Relaxed surfaces of Nb3Si (P42/n)

Miller indices refer to the conventional cell with roughly a = 10.2 Å, c = 5.2 Å. A slab's termination, or an adsorbate's site, needn't be the most stable one. Unless it was free, the lattice is the bulk crystal's, which may come from another functional.

A (310) slab (96 Nb and 32 Si atoms), relaxed in r2SCAN:
128
Lattice="5.2058 0 0 0 32.3384 0 0 0 27.092" pbc="T T F"
Si 5.035 9.299 7.361
Si 0.17 25.468 7.361
Nb 3.526 7.139 7.642
Nb 2.454 9.683 7.598
Nb 1.68 23.309 7.642
Nb 2.752 25.852 7.598
Nb 3.515 3.868 7.784
Nb 1.691 20.037 7.784
Si 2.737 1.234 8.108
Si 2.468 17.403 8.108
Nb 1.224 5.189 8.277
Nb 3.982 21.358 8.277
Nb 1.414 14.865 8.513
Nb 3.791 31.034 8.513
Nb 0.049 11.576 8.657
Nb 5.157 27.745 8.657
Nb 0.114 1.308 8.837
Nb 5.092 17.477 8.837
Si 2.659 11.842 8.996
Si 2.547 28.012 8.996
Nb 1.03 7.657 9.172
Nb 4.176 23.826 9.172
Nb 4.006 14.093 9.323
Nb 1.2 30.262 9.323
Nb 3.758 9.181 9.833
Nb 1.448 25.35 9.833
Si 5.003 3.716 9.884
Nb 3.664 5.988 9.94
Si 0.203 19.885 9.884
Nb 1.542 22.157 9.94
Nb 2.421 3.083 10.043
Nb 2.784 19.252 10.043
Nb 2.493 0.143 10.593
Nb 2.713 16.313 10.593
Si 0.146 15.747 10.742
Si 5.059 31.916 10.742
Nb 1.326 10.304 10.777
Nb 1.416 13.446 10.772
Nb 3.88 26.473 10.777
Nb 3.79 29.616 10.772
Nb 1.14 5.342 11.395
Si 2.353 7.727 11.444
Nb 3.98 11.721 11.396
Nb 4.066 21.511 11.395
Si 2.853 23.897 11.444
Nb 1.225 27.89 11.396
Nb 0.062 1.968 11.746
Nb 5.144 18.137 11.746
Nb 4.999 7.787 12.078
Nb 0.207 23.956 12.078
Si 2.721 1.989 12.412
Nb 4.034 14.155 12.43
Si 2.485 18.158 12.412
Nb 1.172 30.324 12.43
Nb 3.915 4.377 12.481
Nb 1.291 20.546 12.481
Si 0.078 10.181 13.143
Nb 1.341 15.651 13.112
Si 5.128 26.35 13.143
Nb 3.864 31.82 13.112
Nb 1.415 12.433 13.173
Nb 3.791 28.603 13.173
Nb 2.649 9.564 13.251
Nb 2.557 25.733 13.251
Nb 2.649 6.606 13.841
Nb 2.557 22.775 13.841
Nb 1.415 3.736 13.919
Si 0.078 5.988 13.949
Nb 3.791 19.905 13.919
Si 5.128 22.157 13.949
Nb 1.341 0.518 13.98
Nb 3.864 16.688 13.98
Nb 3.915 11.793 14.611
Nb 1.291 27.962 14.611
Nb 4.034 2.014 14.662
Si 2.721 14.18 14.68
Nb 1.172 18.184 14.662
Si 2.485 30.35 14.68
Nb 4.999 8.382 15.014
Nb 0.207 24.551 15.014
Nb 0.062 14.201 15.346
Nb 5.144 30.37 15.346
Si 2.353 8.442 15.648
Si 2.853 24.611 15.648
Nb 3.98 4.448 15.696
Nb 1.14 10.827 15.697
Nb 1.225 20.618 15.696
Nb 4.066 26.997 15.697
Si 0.146 0.422 16.35
Nb 1.416 2.723 16.32
Nb 1.326 5.865 16.315
Si 5.059 16.591 16.35
Nb 3.79 18.892 16.32
Nb 3.88 22.035 16.315
Nb 2.493 16.026 16.499
Nb 2.713 32.195 16.499
Nb 2.421 13.086 17.049
Nb 2.784 29.255 17.049
Nb 3.664 10.182 17.152
Si 5.003 12.453 17.208
Nb 1.542 26.351 17.152
Si 0.203 28.623 17.208
Nb 3.758 6.988 17.259
Nb 1.448 23.158 17.259
Nb 4.006 2.077 17.769
Nb 1.2 18.246 17.769
Nb 1.03 8.512 17.92
Nb 4.176 24.682 17.92
Si 2.659 4.327 18.096
Si 2.547 20.496 18.096
Nb 0.114 14.861 18.255
Nb 5.092 31.03 18.255
Nb 0.049 4.594 18.435
Nb 5.157 20.763 18.435
Nb 1.414 1.304 18.579
Nb 3.791 17.474 18.579
Nb 1.224 10.98 18.816
Nb 3.982 27.149 18.816
Si 2.737 14.935 18.984
Si 2.468 31.104 18.984
Nb 3.515 12.301 19.308
Nb 1.691 28.47 19.308
Nb 3.526 9.03 19.45
Nb 1.68 25.199 19.45
Nb 2.454 6.486 19.494
Nb 2.752 22.655 19.494
Si 5.035 6.87 19.731
Si 0.17 23.04 19.731

A (121) slab (72 Nb and 24 Si atoms), relaxed in r2SCAN with the first 40 atoms held:
96
Lattice="11.4751 0 0 4.7233 13.8082 0 0 0 26.0732" pbc="T T F"
Nb 6.901 9.234 11.062
Nb 11.467 7.753 11.156
Nb 13.714 9.989 11.151
Si 2.694 0.777 11.257
Si 4.391 8.575 11.38
Nb 7.093 1.599 11.482
Nb 9.57 13.172 11.487
Nb 0.184 0.119 11.576
Si 12.926 5.608 11.672
Nb 8.446 7.237 11.812
Nb 1.476 3.015 12.003
Nb 10.383 4.947 12.169
Nb 9.737 10.133 12.239
Nb 7.078 11.944 12.271
Si 14.771 12.018 12.476
Nb 4.436 2.259 12.71
Nb 3.767 5.066 12.664
Nb 11.937 12.063 12.767
Si 8.805 3.041 12.89
Nb 6.908 4.792 13.032
Nb 14.014 7.678 13.041
Si 12.117 9.428 13.183
Nb 8.985 0.406 13.306
Nb 5.679 7.403 13.409
Nb 5.011 10.211 13.363
Si 6.151 0.451 13.598
Nb 2.369 0.526 13.802
Nb 11.184 2.336 13.834
Nb 10.538 7.523 13.904
Nb 7.97 9.454 14.07
Nb 12.476 5.233 14.262
Si 7.995 6.861 14.401
Nb 9.262 12.351 14.497
Nb 13.828 10.87 14.591
Nb 4.6 13.106 14.586
Si 5.056 3.894 14.693
Si 6.753 11.693 14.816
Nb 7.208 2.481 14.923
Nb 9.455 4.717 14.918
Nb 2.546 3.236 15.012
Nb 12.827 12.955 7.698
Si 5.084 11.571 7.776
Si 10.43 2.678 8.261
Nb 7.118 10.091 8.278
Nb 9.442 12.366 8.274
Nb 14.064 10.915 8.437
Nb 10.78 0.039 8.633
Nb 8.166 1.546 8.685
Nb 4.887 8.843 8.835
Nb 7.423 7.236 8.929
Si 12.48 8.839 8.999
Nb 6.897 12.98 9.247
Nb 1.252 1.929 9.298
Nb 9.501 8.887 9.386
Si 11.181 13.702 9.543
Nb 11.691 4.523 9.624
Nb 4.502 1.581 9.678
Si 9.753 6.257 9.735
Nb 11.288 11.06 9.812
Nb 2.755 7.12 10.01
Nb 3.157 4.215 10.105
Si 8.522 11.133 10.217
Nb 8.231 4.25 10.421
Nb 4.772 11.222 10.378
Nb 13.598 13.067 10.464
Nb 5.704 6.383 10.647
Si 5.62 3.737 10.802
Nb 10.134 2.132 10.867
Nb 10.788 10.337 15.206
Si 3.826 8.733 15.271
Nb 3.742 6.087 15.426
Nb 12.047 13.21 15.609
Nb 4.675 1.247 15.695
Nb 12.691 8.219 15.652
Si 0.924 1.337 15.856
Nb 6.29 8.254 15.968
Nb 6.692 5.349 16.063
Nb 9.634 1.409 16.261
Si 11.169 6.213 16.338
Nb 9.231 7.946 16.449
Nb 4.944 10.888 16.395
Si 14.464 12.576 16.53
Nb 11.421 3.582 16.687
Nb 8.194 10.54 16.775
Nb 7.273 13.298 16.827
Si 8.441 3.63 17.075
Nb 2.024 5.234 17.145
Nb 4.559 3.626 17.238
Nb 12.756 10.924 17.388
Nb 10.142 12.431 17.44
Nb 6.858 1.555 17.636
Nb 11.48 0.103 17.799
Nb 2.329 2.378 17.795
Si 10.491 9.791 17.812
Si 4.362 0.898 18.298
Nb 12.818 13.323 18.375

A (101) slab (72 Nb and 24 Si atoms), relaxed in r2SCAN:
96
Lattice="10.2263 0 0 0 11.4751 0 0 0 28.5672" pbc="T T F"
Si 7.368 7.564 7.418
Nb 2.698 1.468 8.143
Nb 8.369 9.918 8.109
Nb 3.611 4.135 8.223
Si 4.767 11.412 8.21
Si 0.439 11.443 8.298
Nb 0.223 2.909 8.431
Nb 5.307 8.737 8.509
Nb 5.816 2.348 8.573
Nb 6.107 5.682 8.698
Nb 9.154 6.136 8.667
Nb 0.644 8.352 8.701
Si 7.971 3.87 9.032
Nb 8.608 1.284 9.303
Nb 2.565 10.261 9.304
Nb 3.394 7.207 9.421
Nb 7.603 8.241 10.024
Nb 6.701 11.259 9.955
Si 2.172 3.206 10.075
Nb 1.569 5.717 10.223
Nb 4.05 1.394 10.516
Nb 9.698 10.164 10.562
Nb 4.502 4.476 10.685
Nb 1.035 1.033 10.76
Si 9.849 7.361 10.866
Nb 9.802 3.512 10.995
Si 5.52 6.861 10.979
Nb 4.724 9.354 11.149
Nb 6.812 2.752 11.309
Nb 7.824 5.605 11.278
Nb 1.738 8.572 11.71
Si 2.861 10.964 11.893
Si 7.419 9.954 12.072
Nb 8.523 0.894 12.298
Nb 2.355 3.831 12.594
Nb 3.444 6.769 12.582
Nb 5.518 0.109 12.766
Si 4.658 2.647 12.822
Nb 0.377 5.882 12.928
Si 0.451 2.1 13.118
Nb 5.716 4.961 13.192
Nb 9.179 8.365 13.187
Nb 6.17 8.042 13.302
Nb 0.621 10.757 13.351
Nb 8.649 3.717 13.698
Nb 2.757 1.185 13.894
Si 7.961 6.211 13.898
Nb 3.59 9.642 14.031
Nb 6.636 2.166 14.536
Si 2.265 5.597 14.669
Nb 7.469 10.623 14.673
Nb 1.578 8.091 14.869
Nb 9.605 1.051 15.216
Nb 4.056 3.766 15.265
Nb 1.047 3.443 15.38
Nb 4.51 6.847 15.375
Si 9.775 9.708 15.449
Nb 9.849 5.926 15.639
Si 5.569 9.161 15.745
Nb 4.709 0.225 15.801
Nb 6.783 5.04 15.986
Nb 7.871 7.977 15.973
Nb 1.703 10.914 16.269
Si 2.807 1.854 16.496
Si 7.366 0.844 16.674
Nb 8.488 3.236 16.857
Nb 2.403 6.203 17.289
Nb 3.414 9.056 17.258
Nb 5.502 2.454 17.418
Si 4.706 4.947 17.588
Nb 0.424 8.297 17.572
Si 0.377 4.447 17.701
Nb 9.191 10.775 17.808
Nb 5.724 7.332 17.882
Nb 0.528 1.644 18.005
Nb 6.176 10.414 18.052
Nb 8.657 6.091 18.344
Nb 2.623 3.567 18.543
Si 8.054 8.602 18.492
Nb 3.525 0.55 18.612
Nb 6.833 4.602 19.146
Nb 7.661 1.547 19.264
Nb 1.618 10.524 19.265
Si 2.255 7.938 19.535
Nb 9.582 3.456 19.866
Nb 1.073 5.673 19.9
Nb 4.12 6.126 19.869
Nb 4.41 9.46 19.995
Nb 4.919 3.071 20.058
Nb 10.003 8.899 20.136
Si 9.787 0.365 20.269
Nb 6.615 7.673 20.345
Si 5.46 0.396 20.357
Nb 7.528 10.34 20.424
Nb 1.857 1.89 20.458
Si 2.859 4.244 21.149
